Relaxed structures from a DFT study of the aqueous cleavage of the Ga-Sb bond of Ga(OH)2(H2O)-SbH2 (a cluster model of GaSb) by acid hydrolysis with H3O⁺; 3 further explicit waters, hydrolysis

They can include metastable forms and fragments. Learned potentials proposed many of the starting structures.

The reactants' complex (1 Ga, 15 H, 7 O and 1 Sb atoms, charge +1, singlet), relaxed in B3LYP-D4 in a continuum of water:
24
pbc="F F F"
O 0.133 1.711 -0.852
Ga -1.402 0.419 -0.948
O -0.359 -1.248 -0.915
O -1.957 0.451 0.826
Sb -2.869 0.743 -3.085
O -0.42 -2.553 1.365
O 1.904 0.91 0.892
O 0.009 -0.106 2.504
O 2.227 -0.858 -1.204
H 0.565 1.887 -1.704
H -0.414 -1.781 -0.058
H -2.619 1.139 0.993
H 0.86 1.471 -0.187
H -1.439 0.932 -4.023
H -2.937 2.435 -2.785
H 0.628 -1.13 -1.094
H 0.314 -3.181 1.442
H -0.186 -1.795 1.952
H 1.309 0.563 1.61
H 2.497 1.556 1.305
H -0.145 0.164 3.422
H -0.785 0.202 1.976
H 2.755 -1.65 -1.017
H 2.33 -0.279 -0.415

The products' complex (1 Ga, 15 H, 7 O and 1 Sb atoms, charge +1, singlet), relaxed in B3LYP-D4 in a continuum of water:
24
pbc="F F F"
O -0.02 2.044 -1.324
Ga -0.915 0.487 -0.984
O -2.472 -0.03 -1.759
O 0.384 -0.941 -1.157
Sb -2.359 -2.905 0.791
O 2.633 -0.51 -0.06
O -1.317 0.625 0.892
O 2.137 2.124 0.255
O 0.599 1.406 2.355
H 0.115 2.201 -2.271
H -2.378 -0.175 -2.713
H 1.311 -0.8 -0.715
H 0.062 -1.829 -0.921
H -1.219 -3.454 -0.374
H -3.678 -3.401 -0.189
H -2.321 -4.409 1.616
H 3.375 -0.7 -0.656
H 2.624 0.476 0.055
H -0.553 0.942 1.521
H -1.708 -0.186 1.274
H 1.397 2.215 -0.407
H 2.713 2.895 0.152
H 0.347 2.151 2.923
H 1.243 1.773 1.695

An intermediate (1 Ga, 15 H, 7 O and 1 Sb atoms, charge +1, singlet), relaxed in B3LYP-D4 in a continuum of water:
24
pbc="F F F"
O 2.365 -0.089 0.933
Ga 0.596 -0.559 0.737
O -0.234 -1.516 2.073
O -0.327 1.124 0.744
Sb 0.095 -1.6 -1.66
O -2.861 0.739 0.375
O 3.033 1.405 -1.226
O 0.679 2.717 -1.027
O -2.843 -1.767 1.385
H 2.937 -0.865 1.038
H 0.188 -2.379 2.213
H 0.039 1.792 0.065
H -1.9 -1.743 1.697
H -1.532 -1.787 -2.032
H 0.714 -3.134 -1.954
H 0.672 -0.716 -2.967
H -3.079 0.691 -0.569
H -2.955 -0.192 0.715
H -1.329 1.024 0.576
H 2.889 0.839 -0.422
H 0.82 3.619 -0.699
H 1.588 2.332 -1.148
H -3.378 -1.865 2.187
H 3.823 1.931 -1.034
